Relaxed structures: Fm-3m Pd(111) on F-43m AgI(111)A

12 cells of Pd(111) on 4 of AgI(111)A, with [11-2] along [10-1]; the film is strained by −3.5% and −3.5% in the plane and +3.7% along its normal. The learned potential PET-MAD placed the film on the substrate, for up to three pairs of terminations. DFT then relaxed up to 6 Å on each side of the interface, with the rest of the substrate held and the rest of the film rigid, and the same atoms of each slab alone.

The interface (Ag24I24Pd72), relaxed in r2SCAN+rVV10:
120
Lattice="9.2098 0 0 4.6049 7.9759 0 0 0 48" pbc="T T F"
I 11.383 3.892 7.259
I 13.709 7.862 7.518
I 6.787 3.89 7.552
I 9.047 7.866 7.555
Ag 6.771 1.188 8.441
Ag 2.144 1.376 8.415
Ag 4.365 5.138 8.385
Ag 9.189 5.138 8.408
Ag 6.775 6.548 9.077
I 2.302 1.329 11.279
I 6.907 1.329 11.279
I 4.605 5.317 11.279
I 9.21 5.317 11.279
Ag 4.605 2.659 12.219
Ag 9.21 2.659 12.219
Ag 6.907 6.647 12.219
Ag 11.512 6.647 12.219
I 4.605 2.659 15.039
I 9.21 2.659 15.039
I 6.907 6.647 15.039
I 11.512 6.647 15.039
Ag 0 0 15.979
Ag 4.605 0 15.979
Ag 2.302 3.988 15.979
Ag 6.907 3.988 15.979
I 0 0 18.799
I 4.605 0 18.799
I 2.302 3.988 18.799
I 6.907 3.988 18.799
Ag 2.302 1.329 19.738
Ag 6.907 1.329 19.738
Ag 4.605 5.317 19.738
Ag 9.21 5.317 19.738
I 6.798 1.224 22.535
I 4.469 5.412 22.53
I 2.141 1.299 22.551
I 9.068 5.249 22.605
Ag 4.462 2.668 23.196
Ag 8.989 2.574 23.609
Ag 6.772 6.602 23.603
Ag 11.277 6.523 23.698
I 5.049 3.099 25.95
I 12.213 7.232 26.238
I 9.732 2.682 26.331
I 7.142 7.126 26.354
Ag 5.07 0.405 26.843
Ag 7.519 4.352 26.803
Ag 2.693 4.499 26.831
Pd 8.945 1.899 29.026
Pd 2.039 0.564 29.08
Pd 6.646 0.57 29.15
Pd 4.328 1.908 29.133
Pd 4.348 4.555 29.134
Pd 6.636 5.879 29.068
Pd 4.335 7.205 29.053
Pd 2.039 3.214 29.187
Pd 6.636 3.201 29.167
Pd 8.961 4.555 29.181
Pd 11.235 5.902 29.153
Pd 8.933 7.196 29.21
Pd 8.179 0.591 31.417
Pd 1.258 1.908 31.447
Pd 5.878 4.58 31.45
Pd 5.863 7.231 31.42
Pd 3.552 0.596 31.475
Pd 5.861 1.91 31.483
Pd 8.174 3.231 31.471
Pd 3.567 3.257 31.483
Pd 10.478 4.584 31.495
Pd 3.571 5.913 31.46
Pd 8.159 5.894 31.492
Pd 10.466 7.239 31.498
Pd 0.483 0.606 33.771
Pd 5.081 0.61 33.804
Pd 2.783 1.942 33.789
Pd 7.395 1.929 33.784
Pd 5.091 3.267 33.783
Pd 9.694 3.264 33.784
Pd 2.79 4.603 33.801
Pd 7.391 4.588 33.798
Pd 5.096 5.925 33.775
Pd 9.693 5.927 33.805
Pd 7.384 7.255 33.778
Pd 12.001 7.257 33.776
Pd 2.003 0.635 36.11
Pd 6.608 0.635 36.11
Pd 4.306 1.964 36.11
Pd 8.911 1.964 36.11
Pd 2.003 3.293 36.11
Pd 6.608 3.293 36.11
Pd 4.306 4.623 36.11
Pd 8.911 4.623 36.11
Pd 6.608 5.952 36.11
Pd 11.213 5.952 36.11
Pd 4.306 7.281 36.11
Pd 8.911 7.281 36.11
Pd 3.539 0.631 38.42
Pd 8.144 0.631 38.42
Pd 1.237 1.96 38.42
Pd 5.842 1.96 38.42
Pd 3.539 3.289 38.42
Pd 8.144 3.289 38.42
Pd 5.842 4.619 38.42
Pd 10.447 4.619 38.42
Pd 3.539 5.948 38.42
Pd 8.144 5.948 38.42
Pd 5.842 7.277 38.42
Pd 10.447 7.277 38.42
Pd 0.47 0.633 40.757
Pd 5.075 0.633 40.757
Pd 2.772 1.962 40.757
Pd 7.377 1.962 40.757
Pd 5.075 3.292 40.757
Pd 9.68 3.292 40.757
Pd 2.772 4.621 40.757
Pd 7.377 4.621 40.757
Pd 5.075 5.95 40.757
Pd 9.68 5.95 40.757
Pd 7.377 7.28 40.757
Pd 11.982 7.28 40.757

The strained slab of Fm-3m Pd(111) alone (Pd72), relaxed in r2SCAN+rVV10:
72
Lattice="9.2098 0 0 4.6049 7.9759 0 0 0 25.6" pbc="T T F"
Pd 2.044 0.574 6.988
Pd 6.649 0.574 6.988
Pd 4.347 1.903 6.988
Pd 8.952 1.903 6.989
Pd 2.045 3.232 6.988
Pd 6.65 3.232 6.987
Pd 4.347 4.561 6.988
Pd 8.952 4.562 6.989
Pd 6.65 5.891 6.986
Pd 11.254 5.891 6.987
Pd 4.347 7.22 6.989
Pd 8.952 7.22 6.988
Pd 3.575 0.575 9.317
Pd 8.18 0.575 9.318
Pd 1.273 1.904 9.317
Pd 5.877 1.904 9.317
Pd 3.575 3.233 9.318
Pd 8.18 3.233 9.318
Pd 5.877 4.563 9.316
Pd 10.482 4.563 9.318
Pd 3.574 5.892 9.317
Pd 8.179 5.892 9.318
Pd 5.877 7.221 9.317
Pd 10.482 7.222 9.317
Pd 0.501 0.577 11.636
Pd 5.106 0.578 11.635
Pd 2.804 1.907 11.636
Pd 7.409 1.907 11.636
Pd 5.106 3.236 11.636
Pd 9.711 3.236 11.636
Pd 2.804 4.566 11.636
Pd 7.409 4.565 11.635
Pd 5.107 5.895 11.635
Pd 9.712 5.895 11.636
Pd 7.409 7.224 11.636
Pd 12.014 7.224 11.636
Pd 2.032 0.585 13.953
Pd 6.637 0.585 13.953
Pd 4.334 1.915 13.953
Pd 8.939 1.915 13.953
Pd 2.032 3.244 13.953
Pd 6.637 3.244 13.953
Pd 4.334 4.573 13.953
Pd 8.939 4.573 13.953
Pd 6.637 5.903 13.953
Pd 11.242 5.903 13.953
Pd 4.334 7.232 13.953
Pd 8.939 7.232 13.953
Pd 3.568 0.581 16.263
Pd 8.173 0.581 16.263
Pd 1.266 1.91 16.263
Pd 5.87 1.91 16.263
Pd 3.568 3.24 16.263
Pd 8.173 3.24 16.263
Pd 5.87 4.569 16.263
Pd 10.475 4.569 16.263
Pd 3.568 5.899 16.263
Pd 8.173 5.899 16.263
Pd 5.87 7.228 16.263
Pd 10.475 7.228 16.263
Pd 0.499 0.584 18.6
Pd 5.103 0.584 18.6
Pd 2.801 1.913 18.6
Pd 7.406 1.913 18.6
Pd 5.103 3.242 18.6
Pd 9.708 3.242 18.6
Pd 2.801 4.572 18.6
Pd 7.406 4.572 18.6
Pd 5.103 5.901 18.6
Pd 9.708 5.901 18.6
Pd 7.406 7.23 18.6
Pd 12.011 7.23 18.6

The interface (Ag24I24Pd72), relaxed in r2SCAN+rVV10:
120
Lattice="9.2098 0 0 4.6049 7.9759 0 0 0 48" pbc="T T F"
I 7.023 4.058 6.744
I 11.397 4.057 6.734
I 9.209 7.851 6.736
Ag 3.115 1.804 8.014
Ag 6.092 1.802 8.021
Ag 4.603 4.389 8.007
Ag 9.213 5.324 8.029
I 2.295 1.325 10.676
I 6.914 1.326 10.678
I 4.605 5.326 10.675
I 9.209 5.318 10.801
Ag 4.605 2.659 11.659
Ag 9.21 2.659 11.659
Ag 6.907 6.647 11.659
Ag 11.512 6.647 11.659
I 4.605 2.659 14.479
I 9.21 2.659 14.479
I 6.907 6.647 14.479
I 11.512 6.647 14.479
Ag 0 0 15.419
Ag 4.605 0 15.419
Ag 2.302 3.988 15.419
Ag 6.907 3.988 15.419
I 0 0 18.239
I 4.605 0 18.239
I 2.302 3.988 18.239
I 6.907 3.988 18.239
Ag 2.302 1.329 19.179
Ag 6.907 1.329 19.179
Ag 4.605 5.317 19.179
Ag 9.21 5.317 19.179
I 2.302 1.329 21.999
I 6.907 1.329 21.999
I 4.605 5.317 21.999
I 9.21 5.317 21.999
Ag 9.198 2.638 22.952
Ag 6.866 6.677 22.989
Ag 11.533 6.673 22.962
Ag 4.597 2.658 23.195
Ag 4.629 7.883 24.614
I 9.294 2.75 25.707
I 7.178 6.41 25.714
I 11.381 6.429 25.704
I 4.675 2.557 26
Ag 2.377 3.865 27.293
Ag 6.986 3.856 27.289
Ag 9.279 7.863 27.29
I 4.686 7.841 27.803
Pd 3.942 1.196 29.631
Pd 1.625 2.501 29.631
Pd 6.208 2.51 29.607
Pd 3.929 3.816 29.613
Pd 8.538 3.855 29.592
Pd 6.225 5.169 29.646
Pd 10.804 5.16 29.615
Pd 8.544 6.48 29.595
Pd 10.834 7.819 29.629
Pd 8.488 1.246 29.803
Pd 3.884 6.427 29.787
Pd 6.306 7.828 29.789
Pd 5.462 1.204 31.973
Pd 3.143 2.519 31.978
Pd 7.743 2.545 31.993
Pd 10.042 3.848 31.965
Pd 5.439 3.856 31.97
Pd 3.125 5.162 31.995
Pd 7.754 5.193 31.96
Pd 10.059 6.514 31.967
Pd 7.781 7.847 31.998
Pd 0.85 1.196 32.063
Pd 5.453 6.504 32.058
Pd 12.353 7.838 32.062
Pd 2.379 1.213 34.33
Pd 6.971 1.223 34.33
Pd 4.671 2.547 34.303
Pd 9.27 2.55 34.329
Pd 2.36 3.865 34.319
Pd 6.967 3.884 34.315
Pd 4.663 5.198 34.325
Pd 9.272 5.203 34.296
Pd 6.981 6.534 34.323
Pd 11.573 6.522 34.327
Pd 9.287 7.862 34.318
Pd 4.67 7.862 34.362
Pd 3.89 1.236 36.644
Pd 8.495 1.236 36.644
Pd 1.588 2.565 36.644
Pd 6.193 2.565 36.644
Pd 3.89 3.895 36.644
Pd 8.495 3.895 36.644
Pd 6.193 5.224 36.644
Pd 10.798 5.224 36.644
Pd 3.89 6.553 36.644
Pd 8.495 6.553 36.644
Pd 6.193 7.883 36.644
Pd 10.798 7.883 36.644
Pd 0.821 1.232 38.954
Pd 5.426 1.232 38.954
Pd 3.124 2.561 38.954
Pd 7.729 2.561 38.954
Pd 5.426 3.891 38.954
Pd 10.031 3.891 38.954
Pd 3.124 5.22 38.954
Pd 7.729 5.22 38.954
Pd 5.426 6.549 38.954
Pd 10.031 6.549 38.954
Pd 7.729 7.879 38.954
Pd 12.334 7.879 38.954
Pd 2.357 1.234 41.291
Pd 6.962 1.234 41.291
Pd 4.659 2.564 41.291
Pd 9.264 2.564 41.291
Pd 2.357 3.893 41.291
Pd 6.962 3.893 41.291
Pd 4.659 5.222 41.291
Pd 9.264 5.222 41.291
Pd 6.962 6.552 41.291
Pd 11.567 6.552 41.291
Pd 4.659 7.881 41.291
Pd 9.264 7.881 41.291
